Relaxed surfaces of SrSb4O11 (P6322)

Miller indices refer to the conventional cell with roughly a = 6.3 Å, c = 12.1 Å. A slab's termination, or an adsorbate's site, needn't be the most stable one. Unless it was free, the lattice is the bulk crystal's, which may come from another functional.

A (10-10) slab (44 O, 16 Sb and 4 Sr atoms), relaxed in r2SCAN:
64
Lattice="6.302 0 0 0 12.0519 0 0 0 25.3999" pbc="T T F"
O 1.838 7.463 7.244
O 4.464 10.614 7.244
O 5.044 1.937 7.589
O 1.258 4.089 7.589
Sr 0 9.039 7.896
Sb 4.513 0.081 8.309
Sb 1.789 5.945 8.309
O 6.164 6.312 8.412
O 0.138 11.765 8.412
O 2.599 0.097 8.546
Sb 0 3.013 8.546
O 3.703 5.929 8.546
O 1.028 2.022 9.8
O 5.274 4.004 9.8
Sb 5.035 6.044 9.944
Sb 1.267 12.034 9.944
O 4.67 0.735 10.123
O 1.632 5.291 10.123
O 5.408 8.013 10.158
O 0.894 10.065 10.158
O 3.811 6.1 11.485
O 2.491 11.978 11.485
Sb 0 9.039 11.59
O 0.173 0.389 11.717
O 6.129 5.637 11.717
O 1.597 7.825 11.716
O 4.705 10.252 11.716
Sb 4.434 0.115 11.977
Sr 0 3.013 11.997
Sb 1.868 5.911 11.977
O 4.141 1.99 12.426
O 2.161 4.036 12.426
O 5.312 8.016 12.974
O 0.99 10.062 12.974
Sb 5.019 6.141 13.423
Sr 3.151 9.039 13.403
Sb 1.283 11.937 13.423
O 1.554 1.8 13.684
O 4.748 4.226 13.684
O 2.978 6.415 13.683
O 3.324 11.663 13.683
Sb 3.151 3.013 13.81
O 5.642 0.074 13.915
O 0.66 5.952 13.915
O 4.045 1.987 15.242
O 2.257 4.039 15.242
O 4.783 6.761 15.277
O 1.519 11.317 15.277
Sb 4.418 0.018 15.456
Sb 1.884 6.008 15.456
O 2.123 8.048 15.6
O 4.179 10.029 15.6
O 0.552 6.123 16.854
Sb 3.151 9.039 16.854
O 5.75 11.955 16.854
O 3.289 0.286 16.988
O 3.013 5.74 16.988
Sb 4.94 6.107 17.091
Sb 1.362 11.971 17.091
Sr 3.151 3.013 17.504
O 4.409 7.963 17.811
O 1.893 10.115 17.811
O 1.313 1.437 18.156
O 4.989 4.589 18.156

A (10-11) slab (66 O, 24 Sb and 6 Sr atoms), relaxed in r2SCAN with the first 42 atoms held:
96
Lattice="6.302 0 0 3.151 13.23 0 0 0 30.1781" pbc="T T F"
Sr 3.151 12.973 11.876
O 6.302 9.113 12.125
Sb 4.255 9.516 12.205
O 5.595 4.858 12.535
O 2.197 0.553 12.739
O 3.959 2.66 12.737
O 2.342 9.305 12.672
O 6.302 2.123 12.953
O 4.641 11.285 12.952
Sb 2.047 2.449 13.204
O 7.009 6.852 13.437
Sb 6.302 12.222 13.533
O 4.812 0.048 13.854
O 4.768 8.727 13.947
Sb 7.244 8.727 13.947
O 1.661 4.177 14.04
Sb 6.302 5.232 14.362
O 7.009 10.603 14.457
Sb 5.198 1.776 14.691
O 3.151 2.102 14.941
O 4.641 6.17 14.943
O 0.808 1.564 15.157
O 5.348 3.672 15.156
O 2.342 8.15 15.223
O 5.595 12.596 15.36
Sb 4.255 7.938 15.69
O 6.302 8.342 15.77
Sr 3.151 4.482 16.019
O 7.256 5.665 16.058
Sb 2.209 0.987 16.433
O 4.685 0.987 16.433
O 4.105 9.538 16.808
Sr 6.302 10.721 16.847
O 3.151 6.861 17.096
Sb 7.406 7.265 17.176
O 2.444 2.607 17.507
O 5.493 7.054 17.643
O 0.808 0.409 17.709
O 8.499 11.532 17.71
O 7.792 9.033 17.923
O 6.302 13.101 17.925
Sb 5.198 0.197 18.176
O 6.132 5.001 7.057
O 3.989 11.93 7.208
O 3.131 13.077 7.152
O 5.213 2.424 7.882
O 2.968 4.358 7.913
Sb 4.886 4.399 8.259
O 3.662 9.057 8.384
Sb 6.447 1.184 8.67
O 1.76 2.184 8.866
O 4.634 6.387 8.968
Sb 3.731 10.966 8.973
O 8.035 11.182 9.007
Sb 3.174 7.531 9.49
Sb 2.061 3.963 9.612
O 4.002 12.843 9.652
O 6.335 4.288 9.827
O 2.09 5.943 10.006
O 7.757 8.432 9.965
O 5.456 10.372 9.971
O 3.989 3.85 10.19
O 5.594 1.574 10.45
Sb 7.316 10.269 10.574
Sr 6.269 6.7 10.939
O 3.156 10.542 10.867
O 4.107 7.873 11.157
O 1.532 3.259 11.439
Sb 5.416 3.228 11.456
O 7.206 11.794 11.814
O 3.925 4.572 18.441
Sb 3.154 9.962 18.484
O 1.619 6.417 18.888
Sb 4.049 6.459 18.881
O 4.793 11.007 18.861
O 4.816 1.899 19.102
Sb 3.16 2.947 19.342
O 3.818 8.324 19.47
Sb 5.246 12.71 19.74
O 3.146 13.195 19.839
O 1.533 3.883 19.946
O 2.233 1.386 20.202
O 7.102 12.325 20.192
O 5.472 5.942 20.272
O 2.499 10.292 20.453
Sb 7.436 5.697 20.666
O 3.163 6.04 20.758
O 4.116 3.394 21.102
Sr 6.344 2.157 21.196
Sb 8.783 12.072 21.275
O 4.511 12.016 21.462
O 7.359 7.21 21.806
Sr 3.024 8.361 21.765
Sb 4.624 5.067 21.977
O 6.564 4.509 22.064
O 5.317 0.029 22.648

A (11-20) slab (88 O, 32 Sb and 8 Sr atoms), relaxed in r2SCAN with the first 58 atoms held:
128
Lattice="10.9153 0 0 0 12.0519 0 0 0 29.5379" pbc="T T F"
Sb 1.913 6.026 12.089
Sb 9.002 6.026 12.089
O 8.644 4.107 12.239
O 2.271 7.945 12.239
Sb 5.458 6.026 12.251
O 1.4 0 12.385
O 9.515 0 12.385
O 5.767 4.107 12.486
O 5.148 7.945 12.486
O 3.638 0.401 13.193
Sr 3.638 3.013 13.193
Sb 7.277 3.013 13.193
O 3.638 5.625 13.193
O 7.277 6.427 13.193
Sb 3.638 9.039 13.193
Sr 7.277 9.039 13.193
O 7.277 11.651 13.193
O 5.767 1.919 13.901
O 5.148 10.133 13.901
O 1.4 6.026 14.002
O 9.515 6.026 14.002
Sb 5.458 0 14.136
O 8.644 1.919 14.148
O 2.271 10.133 14.148
Sb 1.913 0 14.298
Sb 9.002 0 14.298
O 1.962 1.919 14.683
O 5.458 6.026 14.727
O 8.953 10.133 14.683
O 0 0 14.81
O 7.419 4.107 14.855
O 3.496 7.945 14.855
Sb 3.545 6.026 15.24
Sb 7.371 6.026 15.24
O 3.187 4.107 15.39
Sb 0 6.026 15.402
O 7.729 7.945 15.39
O 4.057 0 15.536
O 6.858 0 15.536
O 0.309 4.107 15.637
O 10.606 7.945 15.637
O 9.096 0.401 16.344
Sb 1.819 3.013 16.344
Sr 9.096 3.013 16.344
O 9.096 5.625 16.344
O 1.819 6.427 16.344
Sr 1.819 9.039 16.344
Sb 9.096 9.039 16.344
O 1.819 11.651 16.344
O 0.309 1.919 17.052
O 10.606 10.133 17.052
O 4.057 6.026 17.153
O 6.858 6.026 17.153
Sb 0 0 17.287
O 3.187 1.919 17.299
O 7.729 10.133 17.299
Sb 3.545 0 17.449
Sb 7.371 0 17.449
O 9.307 5.907 7.687
O 1.608 6.145 7.687
O 5.458 6.026 8.316
O 7.333 4.133 8.68
O 3.582 7.918 8.68
Sb 0 6.026 8.759
Sb 7.398 5.976 8.932
Sb 3.518 6.075 8.932
O 3.187 4.057 8.981
O 7.728 7.995 8.981
O 0.29 4.076 9.231
O 10.625 7.976 9.231
Sr 9.007 3.051 9.869
Sr 1.908 9.001 9.869
O 9.062 0.442 9.961
O 1.853 11.61 9.961
Sb 1.833 3.217 10.076
O 9.172 5.739 10.12
O 1.743 6.313 10.12
Sb 9.082 8.835 10.076
O 0.368 1.871 10.423
O 10.547 10.181 10.423
O 3.204 1.903 10.804
O 7.711 10.149 10.804
Sb 0 0 10.9
O 4.045 5.865 10.873
O 6.871 6.187 10.873
O 5.458 0 11.187
Sb 7.544 0.013 11.209
Sb 3.371 12.039 11.209
O 7.426 1.921 11.538
O 3.49 10.131 11.538
O 1.902 4.048 11.804
O 0 6.026 11.797
O 9.013 8.004 11.804
O 5.458 0 17.741
O 7.36 1.978 17.733
O 3.555 10.074 17.733
O 1.968 4.105 18
O 8.947 7.947 18
Sb 2.087 6.013 18.329
Sb 8.829 6.039 18.329
O 0 6.026 18.351
Sb 5.458 6.026 18.638
O 9.502 0.161 18.664
O 8.662 4.123 18.734
O 2.254 7.929 18.734
O 1.413 11.891 18.664
O 5.826 4.155 19.115
O 5.09 7.897 19.115
O 3.714 0.287 19.417
O 7.201 11.765 19.417
Sb 7.291 2.809 19.462
Sb 3.624 9.243 19.462
O 3.604 5.584 19.577
O 7.311 6.468 19.577
Sr 3.55 2.975 19.669
Sr 7.366 9.077 19.669
O 5.748 1.95 20.307
O 5.167 10.102 20.307
Sb 1.94 0.05 20.606
O 8.645 1.969 20.557
O 2.27 10.083 20.557
Sb 8.975 12.002 20.606
Sb 5.458 0 20.779
O 1.875 1.893 20.857
O 9.04 10.159 20.857
O 0 0 21.222
O 3.849 0.119 21.851
O 7.066 11.933 21.851

A (21-30) slab (110 O, 40 Sb and 10 Sr atoms), relaxed in r2SCAN with the first 68 atoms held:
160
Lattice="12.0519 0 0 0 16.6734 0 0 0 27.7224" pbc="T T F"
O 4.107 15.656 11.738
O 0 2.413 11.771
O 6.026 10.687 11.826
O 10.133 14.118 11.859
Sb 3.013 4.764 12.142
O 6.427 4.764 12.142
Sr 9.039 4.764 12.142
O 11.651 4.764 12.142
O 10.133 9.86 12.133
Sb 6.026 15.777 12.107
Sb 0 10.24 12.213
O 7.945 15.454 12.322
O 0 16.336 12.301
O 10.133 6.988 12.434
O 0 12.215 12.355
O 1.919 6.38 12.551
O 1.919 10.265 12.601
Sb 0 6.728 12.724
Sb 6.026 12.327 12.936
O 7.945 8.791 13.059
O 7.945 12.675 13.108
O 4.107 12.068 13.225
O 1.919 3.601 13.338
O 6.026 6.84 13.305
O 6.026 2.719 13.359
Sb 6.026 8.815 13.447
O 4.107 9.196 13.527
O 0.401 14.291 13.517
Sr 3.013 14.291 13.517
O 5.625 14.291 13.517
Sb 9.039 14.291 13.517
Sb 0 3.278 13.553
O 4.107 4.938 13.8
O 0 8.368 13.834
O 10.133 3.399 13.922
O 6.026 16.642 13.888
Sb 6.026 5.059 14.17
Sb 3.013 10.719 14.205
O 6.427 10.719 14.205
Sr 9.039 10.719 14.205
O 11.651 10.719 14.205
O 10.133 15.814 14.196
Sb 0 16.195 14.276
O 0 1.497 14.418
O 7.945 4.735 14.385
O 0 5.618 14.363
O 10.133 12.942 14.497
O 1.919 12.335 14.614
O 1.919 16.219 14.664
Sb 0 12.683 14.786
Sb 6.026 1.608 14.999
O 7.945 14.745 15.122
O 7.945 1.957 15.171
O 4.107 1.349 15.288
O 6.026 8.674 15.422
O 1.919 9.556 15.4
O 6.026 12.795 15.368
Sb 6.026 14.77 15.509
O 0.401 3.573 15.58
Sr 3.013 3.573 15.58
O 5.625 3.573 15.58
Sb 9.039 3.573 15.58
Sb 0 9.233 15.616
O 4.107 15.15 15.589
O 4.107 10.893 15.863
O 0 14.323 15.897
O 6.026 5.923 15.951
O 10.133 9.354 15.985
O 6.2 16.533 7.294
O 1.093 8.192 8.268
O 7.559 13.701 8.574
O 8.056 0.874 8.829
O 3.998 0.016 9.008
Sb 5.989 0.434 9.011
O 6.159 11.357 9
O 5.932 7.657 9.216
O 4.099 13.845 9.202
O 0.36 2.204 9.319
O 5.544 2.303 9.283
Sr 3.058 2.375 9.273
Sb 5.977 13.199 9.372
O 11.857 5.704 9.526
Sb 11.878 8.461 9.514
O 10.047 8.11 9.734
Sb 9.029 2.123 9.847
O 6.204 4.598 9.804
O 4.111 9.796 9.769
Sr 8.973 15.14 9.824
O 10.081 3.697 9.873
Sb 5.938 9.621 10.041
O 11.698 15.323 10.001
Sb 3.179 15.34 10.098
O 6.364 15.457 10.104
O 0.089 10.29 10.243
O 1.924 0.252 10.295
Sb 0.029 4.024 10.268
O 7.886 9.52 10.251
O 10.176 0.726 10.471
O 1.948 4.175 10.541
Sb 0.069 0.689 10.65
Sb 6.033 6.349 10.657
O 7.951 6.694 11.04
O 4.091 6.051 11.09
O 1.93 14.149 11.09
O 6.008 0.901 11.211
Sb 5.957 3.018 11.243
Sr 3.043 8.36 11.238
O 7.944 2.695 11.269
O 5.909 13.396 11.298
O 4.036 3.181 11.436
O 0.438 8.115 11.369
Sb 8.955 8.348 11.389
O 5.613 8.269 11.555
Sb 12.045 14.166 11.585
Sb 6.019 10.844 16.138
O 11.639 0.068 16.168
O 10.062 5.155 16.287
Sb 2.929 16.662 16.334
O 6.464 0.221 16.353
O 11.935 11.614 16.424
Sb 11.983 5.319 16.479
O 1.918 5.641 16.453
O 12.034 7.436 16.512
Sr 9.069 16.65 16.484
O 10.116 2.286 16.633
O 7.956 10.861 16.633
O 1.925 1.643 16.682
Sb 0.007 1.988 17.066
Sb 6.095 7.647 17.072
O 7.974 4.161 17.182
O 4.15 7.611 17.251
O 7.95 8.085 17.427
Sb 6.055 4.313 17.454
O 6.115 14.72 17.479
O 1.86 15.49 17.472
O 0.338 9.553 17.619
Sb 9.205 9.67 17.625
O 5.672 9.688 17.721
Sb 11.964 15.389 17.681
O 4.055 4.64 17.849
O 0.178 3.739 17.919
Sb 3.003 6.213 17.876
Sr 2.947 9.87 17.899
O 4.021 0.227 17.989
O 10.137 15.214 17.953
O 5.831 2.633 18.196
Sb 5.852 16.549 18.209
Sr 9.083 5.962 18.45
O 11.57 6.033 18.439
O 6.386 6.133 18.403
Sb 12.003 11.811 18.35
O 11.958 0.68 18.506
O 10.125 11.165 18.52
Sb 12.015 7.902 18.711
O 10.024 8.321 18.715
O 0.133 13.653 18.723
O 2.03 7.462 18.893
O 1.533 11.309 19.149
O 7.118 0.145 19.455
O 0.174 8.477 20.429
